Relaxed surfaces of Zr2Ge (I4/mcm)

Miller indices refer to the conventional cell with roughly a = 6.7 Å, c = 5.3 Å. A slab's termination, or an adsorbate's site, needn't be the most stable one. Unless it was free, the lattice is the bulk crystal's, which may come from another functional.

A (101) slab (8 Ge and 16 Zr atoms), relaxed in r2SCAN:
24
Lattice="5.4352 0 0 1.3452 5.2661 0 0 0 30.4882" pbc="T T F"
Ge 0.713 0.513 7.746
Zr 4.737 4.987 7.671
Zr 2.068 2.935 8.385
Zr 4.691 2.323 9.558
Ge 6.165 4.765 10.014
Zr 2.095 0.28 10.363
Zr 2.055 2.916 11.705
Ge 4.78 3.698 12.084
Zr 4.857 0.87 12.499
Zr 1.979 0.215 13.8
Ge 3.415 2.654 14.199
Zr 6.132 3.446 14.594
Zr 4.793 0.817 15.894
Ge 2.075 1.61 16.29
Zr 3.51 4.048 16.688
Zr 6.068 3.394 17.989
Ge 0.71 0.566 18.404
Zr 3.435 1.347 18.784
Zr 3.395 3.983 20.125
Ge 6.105 4.765 20.474
Zr 0.798 1.94 20.93
Zr 3.422 1.328 22.103
Ge 4.777 3.75 22.742
Zr 2.098 4.542 22.817

A (112) slab (10 Ge and 20 Zr atoms), relaxed in r2SCAN:
30
Lattice="5.4352 0 0 0 9.4296 0 0 0 25.8483" pbc="T T F"
Zr 2.067 2.357 7.77
Ge 0.708 4.72 8.038
Ge 0.708 9.424 8.038
Zr 3.415 5.491 8.342
Zr 3.415 8.653 8.342
Zr 4.737 2.357 9.043
Zr 0.755 7.072 9.658
Zr 2.076 0.876 10.563
Zr 2.076 3.839 10.563
Ge 4.811 4.725 10.604
Ge 4.811 9.42 10.604
Zr 3.314 7.072 11.252
Zr 4.846 2.357 12.203
Ge 3.417 4.734 12.924
Zr 0.7 5.621 12.924
Zr 0.7 8.523 12.924
Ge 3.417 9.41 12.924
Zr 1.988 2.357 13.645
Zr 3.521 7.072 14.596
Ge 2.023 4.725 15.244
Ge 2.023 9.42 15.244
Zr 4.759 0.876 15.285
Zr 4.759 3.839 15.285
Zr 0.645 7.072 16.19
Zr 2.097 2.357 16.805
Zr 3.419 5.491 17.506
Zr 3.419 8.653 17.506
Ge 0.691 4.72 17.811
Ge 0.691 9.424 17.811
Zr 4.768 2.357 18.078

A (211) slab (10 Ge and 20 Zr atoms), relaxed in r2SCAN:
30
Lattice="5.4352 0 0 1.3995 8.4703 0 0 0 26.7507" pbc="T T F"
Ge 2.243 7.391 7.484
Zr 4.812 3.702 7.905
Zr 2.053 1.509 8.138
Zr 4.835 7.028 8.268
Zr 2.013 4.857 8.611
Ge 4.804 0.944 8.674
Ge 3.426 2.911 10.15
Zr 2.168 7.545 10.367
Zr 4.806 5.357 10.691
Zr 0.699 2.441 10.814
Zr 3.341 0.263 11.131
Ge 2.089 4.873 11.436
Ge 6.158 6.822 12.732
Zr 3.512 2.955 12.984
Zr 0.708 0.783 13.277
Zr 3.436 6.336 13.474
Zr 6.067 4.163 13.766
Ge 3.421 0.297 14.019
Ge 2.055 2.246 15.314
Zr 6.239 6.856 15.619
Zr 3.445 4.678 15.936
Zr 4.773 1.762 16.059
Zr 3.376 8.044 16.383
Ge 0.719 4.208 16.601
Zr 2.131 2.261 18.139
Ge 4.775 6.174 18.077
Zr 4.744 0.091 18.483
Zr 2.091 5.61 18.612
Zr 4.768 3.417 18.846
Ge 3.301 8.198 19.266

A (001) slab (10 Ge and 20 Zr atoms), relaxed in r2SCAN:
30
Lattice="6.6677 0 0 0 6.6677 0 0 0 28.5199" pbc="T T F"
Ge 0 0 7.626
Zr 2.264 1.042 8.944
Zr 5.626 2.264 8.944
Zr 1.042 4.404 8.944
Zr 4.404 5.626 8.944
Ge 3.334 3.334 10.068
Ge 0 0 10.206
Zr 4.381 1.056 11.523
Zr 1.056 2.287 11.523
Zr 5.612 4.381 11.523
Zr 2.287 5.612 11.523
Ge 0 0 12.927
Ge 3.334 3.334 12.908
Zr 2.307 1.033 14.26
Zr 5.635 2.307 14.26
Zr 1.033 4.361 14.26
Zr 4.361 5.635 14.26
Ge 0 0 15.593
Ge 3.334 3.334 15.611
Zr 4.381 1.056 16.996
Zr 1.056 2.287 16.996
Zr 5.612 4.381 16.996
Zr 2.287 5.612 16.996
Ge 0 0 18.313
Ge 3.334 3.334 18.452
Zr 2.264 1.042 19.576
Zr 5.626 2.264 19.576
Zr 1.042 4.404 19.576
Zr 4.404 5.626 19.576
Ge 0 0 20.894

A (110) slab (6 Ge and 12 Zr atoms), relaxed in r2SCAN with the first 6 atoms held:
18
Lattice="5.4352 0 0 2.7447 4.6912 0 0 0 27.6712" pbc="T T F"
Zr 0.767 0.44 12.215
Zr 3.323 1.906 12.215
Zr 6.135 3.518 13.688
Ge 4.763 1.173 14.572
Ge 3.417 3.518 14.572
Zr 2.045 1.173 15.456
Zr 4.876 2.796 7.613
Zr 7.394 4.241 7.613
Zr 2.045 1.173 8.834
Ge 4.763 1.173 9.87
Ge 3.417 3.518 9.87
Zr 6.135 3.518 10.703
Zr 4.85 2.781 16.946
Zr 7.42 4.256 16.946
Zr 2.045 1.173 18.407
Ge 4.763 1.173 19.321
Ge 3.417 3.518 19.321
Zr 6.135 3.518 19.925

A (312) slab (14 Ge and 28 Zr atoms), relaxed in r2SCAN:
42
Lattice="5.4352 0 0 0.0543 13.3022 0 0 0 26.2238" pbc="T T F"
Zr 3.44 3.22 7.673
Zr 0.795 5.302 7.804
Ge 0.735 2.468 8.01
Ge 3.576 9.03 8.091
Zr 3.418 6.313 8.698
Zr 0.737 8.54 8.791
Zr 4.788 11.429 9.225
Zr 2.059 0.397 9.38
Ge 2.113 10.808 9.627
Ge 4.831 4.14 9.865
Zr 4.674 1.349 10.29
Zr 2.102 3.541 10.405
Zr 0.745 6.439 10.836
Zr 3.525 8.649 10.949
Ge 3.469 5.823 11.473
Ge 0.724 12.448 11.465
Zr 0.66 9.668 11.908
Zr 3.431 11.855 12.042
Zr 2.045 1.43 12.476
Zr 4.858 3.629 12.625
Ge 4.759 0.809 13.098
Ge 2.075 7.496 13.125
Zr 1.977 4.676 13.599
Zr 4.79 6.876 13.748
Zr 3.457 9.753 14.182
Zr 0.794 11.94 14.316
Ge 3.365 2.483 14.751
Ge 0.73 9.159 14.759
Zr 3.363 12.959 15.275
Zr 0.655 1.867 15.388
Zr 4.732 4.764 15.819
Zr 2.161 6.957 15.934
Ge 2.004 4.166 16.358
Ge 4.776 10.799 16.596
Zr 4.775 7.908 16.844
Zr 2.101 10.178 16.998
Zr 0.717 13.068 17.433
Zr 3.417 1.993 17.526
Ge 3.313 12.577 18.133
Ge 0.665 5.838 18.214
Zr 0.604 3.004 18.42
Zr 3.395 5.085 18.551

A (332) slab (16 Ge and 32 Zr atoms), relaxed in r2SCAN:
48
Lattice="9.4296 0 0 0 9.3826 0 0 0 24.6815" pbc="T T F"
Ge 4.779 1.068 7.525
Ge 9.365 1.068 7.525
Zr 7.072 2.799 7.605
Zr 5.666 5.964 7.765
Zr 8.479 5.964 7.765
Zr 7.072 9.001 7.826
Ge 0.052 3.497 8.811
Ge 4.663 3.497 8.811
Zr 2.357 1.876 8.906
Zr 2.357 5.234 8.919
Zr 0.795 8.226 8.979
Zr 3.92 8.226 8.979
Zr 5.597 1.19 10.286
Zr 8.548 1.19 10.286
Zr 7.072 4.265 10.35
Zr 7.072 7.463 10.276
Ge 0.001 5.853 10.357
Ge 4.713 5.853 10.357
Zr 2.357 0.438 11.525
Zr 0.904 3.515 11.603
Zr 3.811 3.515 11.603
Zr 2.357 6.605 11.742
Ge 4.72 8.215 11.695
Ge 9.424 8.215 11.695
Zr 7.072 2.778 12.94
Ge 0.006 1.168 12.987
Ge 4.709 1.168 12.987
Zr 5.619 5.868 13.078
Zr 8.526 5.868 13.078
Zr 7.072 8.945 13.156
Ge 4.716 3.529 14.324
Ge 9.428 3.529 14.324
Zr 2.357 5.117 14.332
Zr 2.357 1.919 14.406
Zr 0.882 8.192 14.395
Zr 3.833 8.192 14.395
Zr 5.509 1.157 15.703
Zr 8.635 1.157 15.703
Zr 7.072 4.148 15.763
Zr 7.072 7.507 15.776
Ge 4.766 5.885 15.871
Ge 9.378 5.885 15.871
Zr 2.357 0.381 16.855
Zr 0.951 3.418 16.916
Zr 3.764 3.418 16.916
Zr 2.357 6.584 17.076
Ge 0.064 8.314 17.156
Ge 4.65 8.314 17.156

A (111) slab (24 Ge and 48 Zr atoms), relaxed in r2SCAN:
72
Lattice="9.4296 0 0 0 14.3493 0 0 0 25.6615" pbc="T T F"
Zr 0.93 4.68 7.766
Zr 3.785 4.68 7.766
Ge 0.023 2.057 8.272
Ge 4.692 2.057 8.272
Zr 2.357 7.601 8.298
Ge 0.063 9.083 8.286
Ge 4.652 9.083 8.286
Zr 7.072 0.719 8.403
Zr 2.357 10.758 8.632
Zr 7.072 3.681 8.73
Zr 5.518 6.648 9.328
Zr 8.626 6.648 9.328
Zr 0.854 13.908 9.366
Zr 3.861 13.908 9.366
Zr 2.357 2.512 9.839
Zr 7.072 9.63 9.796
Ge 4.763 11.243 9.942
Ge 9.382 11.243 9.942
Ge 4.724 4.078 10.279
Ge 9.42 4.078 10.279
Zr 2.357 5.66 10.459
Zr 7.072 12.919 10.452
Zr 0.893 8.715 11.02
Zr 3.822 8.715 11.02
Zr 5.595 1.521 11.06
Zr 8.55 1.521 11.06
Zr 2.357 11.74 11.588
Zr 7.072 4.557 11.789
Ge 0.007 6.128 11.983
Ge 4.708 6.128 11.983
Ge 0.011 13.314 11.955
Ge 4.703 13.314 11.955
Zr 2.357 0.592 12.134
Zr 7.072 7.748 12.112
Zr 5.618 10.752 12.707
Zr 8.526 10.752 12.707
Zr 0.904 3.598 12.955
Zr 3.811 3.598 12.955
Zr 2.357 6.602 13.55
Zr 7.072 13.757 13.527
Ge 4.726 1.035 13.707
Ge 9.418 1.035 13.707
Ge 4.722 8.221 13.678
Ge 9.423 8.221 13.678
Zr 2.357 9.793 13.873
Zr 7.072 2.61 14.074
Zr 5.607 5.634 14.642
Zr 8.537 5.634 14.642
Zr 0.88 12.828 14.602
Zr 3.835 12.828 14.602
Zr 2.357 1.43 15.21
Zr 7.072 8.689 15.202
Ge 0.009 10.272 15.383
Ge 4.706 10.272 15.383
Ge 0.048 3.107 15.72
Ge 4.667 3.107 15.72
Zr 7.072 11.837 15.822
Zr 2.357 4.72 15.866
Zr 5.569 0.442 16.295
Zr 8.575 0.442 16.295
Zr 0.804 7.701 16.334
Zr 3.911 7.701 16.334
Zr 2.357 10.669 16.931
Zr 7.072 3.591 17.029
Zr 2.357 13.63 17.258
Ge 4.778 5.266 17.375
Ge 9.367 5.266 17.375
Zr 7.072 6.748 17.363
Ge 4.738 12.292 17.389
Ge 9.406 12.292 17.389
Zr 5.645 9.669 17.895
Zr 8.499 9.669 17.895

A (103) slab (12 Ge and 24 Zr atoms), relaxed in r2SCAN:
36
Lattice="6.6677 0 0 -3.3339 10.3607 0 0 0 24.8973" pbc="T T F"
Zr 2.234 5.449 7.712
Ge 3.346 10.103 7.749
Zr -0.945 4.248 8.054
Ge 0.007 6.777 8.416
Zr 1.055 2.248 8.457
Zr 4.432 1.041 8.77
Zr -1.088 9.274 9.247
Ge 3.351 3.528 9.263
Zr 2.266 8.164 9.54
Zr 4.376 6.109 10.073
Ge 0.015 0.339 10.26
Zr 1.078 4.907 10.437
Zr 5.612 2.891 10.951
Ge 0.008 7.463 11.146
Zr 2.293 1.701 11.261
Zr 1.045 10.036 11.777
Ge 3.348 4.273 11.994
Zr -2.291 8.833 12.127
Zr 2.291 6.863 12.77
Ge -0.014 1.062 12.903
Zr -1.045 5.66 13.12
Zr 1.04 3.634 13.636
Ge -0.008 8.233 13.751
Zr 4.39 2.444 13.946
Zr 2.256 0.428 14.461
Ge 3.319 4.997 14.637
Zr 2.292 9.587 14.824
Zr -2.266 7.532 15.357
Ge -0.018 1.808 15.634
Zr 1.088 6.422 15.65
Zr -1.098 4.295 16.127
Zr 2.279 3.088 16.44
Ge -0.007 8.919 16.481
Zr 4.279 1.088 16.843
Ge 3.322 5.593 17.148
Zr -2.234 10.247 17.185

A (321) slab (12 Ge and 24 Zr atoms), relaxed in r2SCAN with the first 15 atoms held:
36
Lattice="5.4352 0 0 -1.2909 12.6402 0 0 0 25.3348" pbc="T T F"
Zr 2.045 2.517 10.781
Ge 3.417 5.023 10.836
Zr 0.821 11.751 11
Zr 4.668 0.471 11.546
Ge 2.072 7.199 11.71
Zr 3.444 9.706 11.765
Zr -0.645 6.87 12.531
Ge 0.727 9.376 12.585
Zr 4.857 3.464 12.749
Zr 1.978 4.824 13.296
Zr 2.045 1.418 13.515
Ge -0.618 11.552 13.46
Ge 4.763 1.088 14.335
Zr 2.099 11.222 14.281
Zr 2.167 7.816 14.499
Zr 0.712 3.097 7.725
Zr 3.309 4.268 8.164
Ge 0.916 11.055 8.201
Zr 3.398 1.104 8.31
Ge 0.707 0.603 8.992
Zr 3.497 10.832 9.059
Zr 3.503 7.453 9.342
Zr 0.68 8.808 9.819
Zr 0.696 5.394 9.913
Ge 4.775 2.838 10.048
Zr -0.739 9.165 15.029
Ge 3.454 3.272 15.272
Zr 4.787 5.785 15.313
Zr 0.758 2.844 15.98
Ge 2.054 5.426 16.137
Zr -0.555 12.177 16.199
Zr 3.376 0.777 16.669
Ge 0.665 7.655 17.029
Zr 2.012 10.1 16.982
Zr 3.406 7.454 17.575
Ge -0.803 9.956 17.809

A (321) slab (24 Ge and 48 Zr atoms), relaxed in r2SCAN:
72
Lattice="5.4352 0 0 2.8533 25.2805 0 0 0 26.0457" pbc="T T F"
Zr 0.689 3.163 7.836
Ge 6.376 10.882 8.23
Ge 5.059 23.749 8.217
Zr 3.289 4.321 8.31
Zr 3.406 1.164 8.38
Zr 2.191 13.393 8.377
Ge 4.938 13.176 8.904
Ge 0.715 0.644 9.029
Zr 3.556 10.747 9.067
Zr 7.644 23.518 9.058
Zr 7.589 20.22 9.325
Zr 3.52 7.383 9.478
Ge 3.492 15.506 9.728
Zr 4.803 21.473 9.811
Zr 6.139 8.705 9.904
Zr 4.78 18.13 9.964
Zr 0.692 5.382 10.057
Ge 4.765 2.861 10.177
Zr 6.192 15.139 10.583
Ge 2.074 17.677 10.609
Zr 2.03 2.529 10.865
Ge 3.411 5.003 11.022
Zr 6.315 11.716 10.975
Zr 4.973 24.432 11.028
Zr 3.429 13.113 11.388
Zr 4.688 0.454 11.558
Ge 6.195 19.862 11.686
Zr 3.478 9.635 11.797
Zr 7.596 22.352 11.753
Ge 2.062 7.149 11.864
Zr 3.472 19.522 12.425
Zr 3.533 16.134 12.547
Zr 4.788 6.864 12.641
Ge 4.874 22.021 12.583
Ge 6.189 9.364 12.653
Zr 4.875 3.469 12.93
Zr 6.104 17.459 13.115
Ge 4.79 11.564 13.393
Zr 6.191 14.063 13.404
Zr 2.011 4.794 13.498
Ge 3.523 24.188 13.462
Zr 2.072 1.405 13.621
Zr 2.066 11.293 14.249
Ge 3.481 13.779 14.182
Zr 6.236 23.857 14.292
Ge 4.784 1.066 14.36
Zr 6.291 20.473 14.488
Zr 2.115 7.815 14.657
Ge 2.133 15.925 15.024
Zr 3.424 21.776 15.017
Zr 4.664 9.212 15.071
Zr 3.513 18.399 15.181
Ge 3.469 3.251 15.436
Zr 4.787 5.789 15.462
Ge 6.214 18.067 15.869
Zr 4.852 15.546 15.989
Zr 0.764 2.798 16.082
Zr 4.839 12.223 16.141
Zr 3.594 24.735 16.235
Ge 2.052 5.422 16.318
Zr 2.024 13.545 16.568
Zr 3.39 0.708 16.721
Zr 1.988 10.18 16.979
Ge 4.828 20.283 17.017
Zr 6.188 22.69 16.988
Ge 6.041 7.752 17.141
Zr 3.352 7.535 17.669
Zr 2.254 16.607 17.735
Zr 7.573 19.764 17.666
Ge 4.603 10.046 17.815
Ge 3.338 22.459 17.828
Zr 4.855 17.765 18.21
